Relaxed surfaces of CuSi2P3 (Cc)

Miller indices refer to the conventional cell with roughly a = 6.4 Å, b = 11.1 Å, c = 6.4 Å, beta = 109.2°. A slab's termination, or an adsorbate's site, needn't be the most stable one. Unless it was free, the lattice is the bulk crystal's, which may come from another functional.

A (010) slab (4 Cu, 12 P and 8 Si atoms), relaxed in r2SCAN+rVV10:
24
Lattice="6.369 0 0 2.0833 6.025 0 0 0 23.4075" pbc="T T F"
P 0.993 0.743 7.01
P 5.267 3.733 7.004
Cu 5.03 5.869 7.6
Si 7.109 2.791 7.705
Si 0.125 0.122 8.945
Si 4.322 3.091 8.881
P 2.197 3.869 8.913
P 4.308 0.813 9.023
Cu 1.063 3.004 10.644
Si 3.14 0.089 10.834
P 5.341 3.833 10.768
P 1.033 0.774 10.878
P 2.075 3.787 12.529
P 4.299 0.821 12.639
Si 4.181 3.102 12.574
Cu 2.105 6.016 12.763
P 5.35 3.826 14.384
Si 3.281 0.078 14.526
P 1.155 0.857 14.494
Si 1.166 3.134 14.462
Si 8.151 5.803 15.703
Cu 3.989 2.856 15.808
P 4.225 0.721 16.404
P 2.035 3.756 16.397

A (101) slab (12 Cu, 36 P and 24 Si atoms), relaxed in r2SCAN+rVV10 with the first 24 atoms held:
72
Lattice="10.3799 0 0 0 11.0783 0 0 0 23.4688" pbc="T T F"
Si 7.858 0.912 10.767
Cu 2.604 0.953 10.844
P 6.509 2.741 10.85
P 1.319 2.799 10.85
Si 2.668 4.627 10.767
Cu 7.794 4.586 10.844
P 1.29 6.445 10.848
P 6.525 6.457 10.807
P 1.335 10.16 10.807
P 6.48 10.173 10.848
Si 2.56 8.32 10.853
Si 7.75 8.297 10.853
Si 5.265 6.451 12.615
Si 0.075 10.167 12.615
P 3.931 0.918 12.655
P 9.077 0.905 12.696
Si 5.157 2.758 12.702
Si 10.347 2.781 12.702
P 3.887 4.634 12.696
P 9.121 4.621 12.655
Cu 0.01 6.492 12.693
P 3.916 8.28 12.698
P 9.106 8.338 12.698
Cu 5.2 10.125 12.693
P 6.491 6.312 6.645
P 1.301 10.305 6.645
P 1.161 6.657 7.025
P 6.351 9.96 7.025
P 6.394 2.737 7.073
P 1.204 2.802 7.073
Cu 7.427 0.799 7.594
Si 2.222 0.945 7.62
Si 7.412 4.594 7.62
Cu 2.237 4.74 7.594
Si 7.184 8.034 7.778
Si 1.994 8.583 7.778
Cu 5.439 6.531 8.794
Cu 0.249 10.086 8.794
Si 0.031 2.731 8.949
Si 5.221 2.808 8.949
Si 0.043 6.447 8.893
Si 5.233 10.171 8.893
P 9.194 0.838 8.951
P 3.932 0.941 9.028
P 9.122 4.598 9.028
P 4.004 4.701 8.951
P 3.873 8.332 9.018
P 9.063 8.285 9.018
Si 2.588 0.892 14.436
Si 7.778 4.647 14.436
P 1.28 2.741 14.522
P 6.47 2.798 14.522
P 1.551 6.324 14.525
P 6.455 6.49 14.527
P 1.265 10.127 14.527
P 6.741 10.293 14.525
Si 2.626 8.291 14.59
Si 7.816 8.327 14.59
Cu 8.08 1.076 14.775
Cu 2.89 4.463 14.775
Si 10.083 6.422 15.624
Si 4.893 10.195 15.624
Si 9.843 2.49 15.873
Si 4.653 3.049 15.873
Cu 4.786 6.421 16.003
Cu 9.976 10.196 16.003
P 3.799 0.962 16.336
P 8.989 4.577 16.336
P 9.028 8.168 16.423
P 3.838 8.45 16.423
P 8.993 0.891 16.955
P 3.803 4.648 16.955

A (13-3) slab (12 Cu, 36 P and 24 Si atoms), relaxed in r2SCAN+rVV10 with the first 24 atoms held:
72
Lattice="11.0432 0 0 -3.6842 10.4506 0 0 0 23.4074" pbc="T T F"
P 4.219 1.919 10.776
P 7.856 1.932 10.754
P 0.498 1.964 10.799
Si 2.42 3.192 10.767
Cu 9.689 3.234 10.765
Si 5.982 3.254 10.801
P 0.521 7.199 10.782
P 4.223 7.152 10.781
P 7.84 7.164 10.781
Si 2.43 8.434 10.779
Si -1.37 8.495 10.812
Cu 6.036 8.502 10.795
Si 0.605 0.594 12.621
Cu 4.211 0.661 12.637
P -1.291 4.529 12.618
P 2.346 4.543 12.595
P 6.031 4.574 12.64
Cu 4.179 5.844 12.607
Si 7.954 5.803 12.609
Si 0.472 5.864 12.642
P -1.287 9.762 12.623
P 2.331 9.774 12.623
P 6.055 9.809 12.624
Si 7.847 0.655 12.654
P 4.218 1.837 6.521
P 0.49 7.229 6.561
P 4.086 6.926 6.943
P 7.882 6.962 6.962
P 7.93 1.912 7.081
P 0.575 1.867 7.161
Cu 5.94 2.898 7.485
Cu 5.974 8.032 7.517
Si 2.643 2.74 7.591
Si -1.31 7.972 7.557
Si 2.258 7.962 7.618
Si 9.728 2.889 7.879
Cu 4.111 0.912 8.703
Cu 0.586 6.164 8.701
Si 7.921 0.597 8.862
P 2.346 4.558 8.941
P 6.035 4.57 8.944
Si 4.196 5.929 8.925
Si 7.898 5.869 8.892
P 6.013 9.733 8.934
P -1.277 9.757 8.949
P 2.239 9.827 8.933
Si 0.446 0.547 8.973
P -1.203 4.736 8.993
P 4.226 2.063 14.384
P 7.883 7.145 14.432
P 0.516 1.895 14.468
P 7.998 1.989 14.506
Si 2.318 3.282 14.52
Si 6.167 3.272 14.535
P 4.216 7.137 14.482
P 0.447 7.218 14.452
Si 2.458 8.451 14.513
Si 5.967 8.497 14.554
Cu -1.397 8.65 14.633
Cu 9.76 3.558 14.698
Si 0.766 0.022 15.721
Si 4.252 0.335 15.747
Si 0.364 5.323 15.727
Si 7.874 5.364 15.841
Cu 8.072 0.223 15.865
Cu 4.172 5.438 15.879
P 2.394 9.728 16.324
P 2.246 4.387 16.411
P 6.053 4.332 16.476
P 6.268 9.552 16.474
P -1.117 9.786 16.716
P -1.376 4.636 16.853

A (11-1) slab (6 Cu, 18 P and 12 Si atoms), relaxed in r2SCAN+rVV10 with the first 12 atoms held:
36
Lattice="6.3893 0 0 -2.1361 7.0785 0 0 0 27.1399" pbc="T T F"
Cu 1.87 0.555 11.811
Si 0.887 4.039 11.77
P 5.119 3.473 12.215
P 4.001 6.997 12.191
Si 5.068 1.529 13.424
Si 4.019 5.074 13.434
P 2.988 0.852 13.754
P 1.879 4.422 13.788
Si 1.948 2.426 14.893
Cu 0.868 6.042 14.969
P -1.259 5.36 15.325
P -0.21 1.858 15.37
Si 4.17 0.298 7.336
P 0.543 3.962 7.265
P 1.932 0.531 7.491
Cu 2.454 5.107 7.52
Si -0.242 5.604 8.6
Si 0.837 2.198 8.675
P 5.062 1.512 9.097
P 4.029 5.027 9.083
Si 2.953 6.611 10.21
Cu 4.019 3.122 10.275
P 1.892 2.45 10.633
P 0.782 6.017 10.644
Si 4.076 6.937 16.459
Cu 5.228 3.519 16.662
P 3.056 2.753 16.806
P 1.927 6.343 16.967
Si 2.095 4.334 18.107
Si 3.007 0.945 18.186
P 0.862 0.065 18.48
P 0.151 3.446 18.614
Si -1.396 4.902 18.718
Cu 5.793 1.504 19.356
P 3.33 4.081 19.976
P 3.724 1.852 20.116

A (010) slab (6 Cu, 18 P and 12 Si atoms), relaxed in r2SCAN+rVV10 with the first 20 atoms held:
36
Lattice="6.369 0 0 2.0833 6.025 0 0 0 28.9467" pbc="T T F"
Si 3.085 0.029 10.792
P 1.01 0.771 10.786
Cu 7.409 3.016 10.751
P 5.296 3.775 10.798
P 4.254 0.763 12.609
Si 4.127 3.042 12.615
P 2.052 3.783 12.622
Cu 6.367 0.004 12.657
P 5.273 3.757 14.444
Si 3.223 0.021 14.485
P 1.047 0.744 14.502
Si 1.08 3.034 14.462
Si 6.27 0.029 16.331
P 4.194 0.771 16.325
Cu 4.224 3.016 16.29
P 2.111 3.775 16.338
P 1.07 0.763 18.148
Cu 3.183 0.004 18.196
Si 7.311 3.042 18.155
P 5.236 3.783 18.161
P 0.957 0.729 6.93
P 5.217 3.705 7.022
Si 7.089 2.771 7.642
Cu 4.98 5.854 7.569
Si 0.102 0.089 8.876
Si 4.276 3.042 8.901
P 2.14 3.828 8.944
P 4.281 0.764 8.999
P 2.138 3.777 19.948
Si 0.049 0.029 20.046
P 4.283 0.816 20.002
Si 4.328 3.101 20.071
Si 4.946 5.783 21.304
Cu 7.123 2.842 21.378
P 0.99 0.693 21.924
P 5.183 3.742 22.017

A (101) slab (18 Cu, 54 P and 36 Si atoms), relaxed in r2SCAN+rVV10 with the first 36 atoms held:
108
Lattice="10.3799 0 0 0 11.0783 0 0 0 29.0142" pbc="T T F"
Si 5.265 6.451 12.615
Si 0.075 10.167 12.615
P 3.931 0.918 12.655
P 9.077 0.905 12.696
Si 5.157 2.758 12.702
Si 10.347 2.781 12.702
P 3.887 4.634 12.696
P 9.121 4.621 12.655
Cu 0.01 6.492 12.693
P 3.916 8.28 12.698
P 9.106 8.338 12.698
Cu 5.2 10.125 12.693
Si 2.672 0.912 14.464
Cu 7.797 0.953 14.541
P 1.323 2.741 14.547
P 6.513 2.799 14.547
Cu 2.607 4.586 14.541
Si 7.862 4.627 14.464
P 6.484 6.445 14.545
P 1.338 6.457 14.504
P 1.294 10.173 14.545
P 6.528 10.16 14.504
Si 2.564 8.297 14.55
Si 7.754 8.32 14.55
Si 0.079 6.451 16.312
Si 5.269 10.167 16.312
P 3.891 0.905 16.393
P 9.125 0.918 16.352
Si 5.161 2.781 16.399
Si 10.351 2.758 16.399
P 3.935 4.621 16.352
P 9.081 4.634 16.393
Cu 5.204 6.492 16.39
P 3.92 8.338 16.395
P 9.11 8.28 16.395
Cu 0.014 10.125 16.39
P 6.518 6.324 6.631
P 1.328 10.294 6.631
P 1.154 6.662 7.003
P 6.344 9.955 7.003
P 6.393 2.735 7.078
P 1.204 2.805 7.078
Cu 7.425 0.791 7.575
Si 2.217 0.941 7.62
Si 7.407 4.598 7.62
Cu 2.235 4.748 7.575
Si 7.193 8.045 7.78
Si 2.003 8.572 7.78
Cu 5.449 6.537 8.777
Cu 0.259 10.08 8.777
P 9.203 0.832 8.919
Si 0.019 2.736 8.945
Si 5.209 2.804 8.945
P 4.013 4.707 8.919
Si 0.048 6.448 8.88
Si 5.238 10.17 8.88
P 3.923 0.934 9.038
P 9.113 4.605 9.038
P 3.88 8.325 9.031
P 9.07 8.292 9.031
Si 7.883 0.884 10.739
Si 2.693 4.655 10.739
Cu 2.575 0.941 10.846
P 6.506 2.724 10.842
P 1.316 2.816 10.842
Cu 7.765 4.598 10.846
P 1.266 6.432 10.84
P 6.534 6.503 10.788
P 1.344 10.114 10.788
P 6.456 10.186 10.84
Si 2.58 8.268 10.886
Si 7.77 8.349 10.886
Si 7.851 0.927 18.155
P 1.338 2.766 18.225
P 6.528 2.773 18.225
Si 2.661 4.612 18.155
P 1.315 6.469 18.241
P 6.502 6.455 18.193
Si 2.581 8.349 18.213
Si 7.771 8.269 18.213
P 6.505 10.148 18.241
P 1.312 10.163 18.193
Cu 2.685 0.895 18.411
Cu 7.875 4.644 18.411
Si 5.187 6.434 19.991
P 3.891 8.289 20.043
P 9.081 8.328 20.043
Si 10.377 10.183 19.991
P 4.233 0.778 20.133
P 9.043 0.946 20.078
Si 0.046 2.759 20.131
Si 5.236 2.78 20.131
P 3.853 4.593 20.078
P 9.423 4.761 20.133
Cu 0.342 6.634 20.325
Cu 5.532 9.984 20.325
Si 2.32 0.867 21.113
Si 7.51 4.672 21.113
Si 2.082 8.046 21.405
Si 7.272 8.571 21.405
Cu 7.397 0.881 21.572
Cu 2.208 4.658 21.572
P 1.283 2.612 21.939
P 6.473 2.927 21.939
P 6.415 6.497 21.881
P 1.226 10.121 21.881
P 1.251 6.451 22.509
P 6.441 10.166 22.509
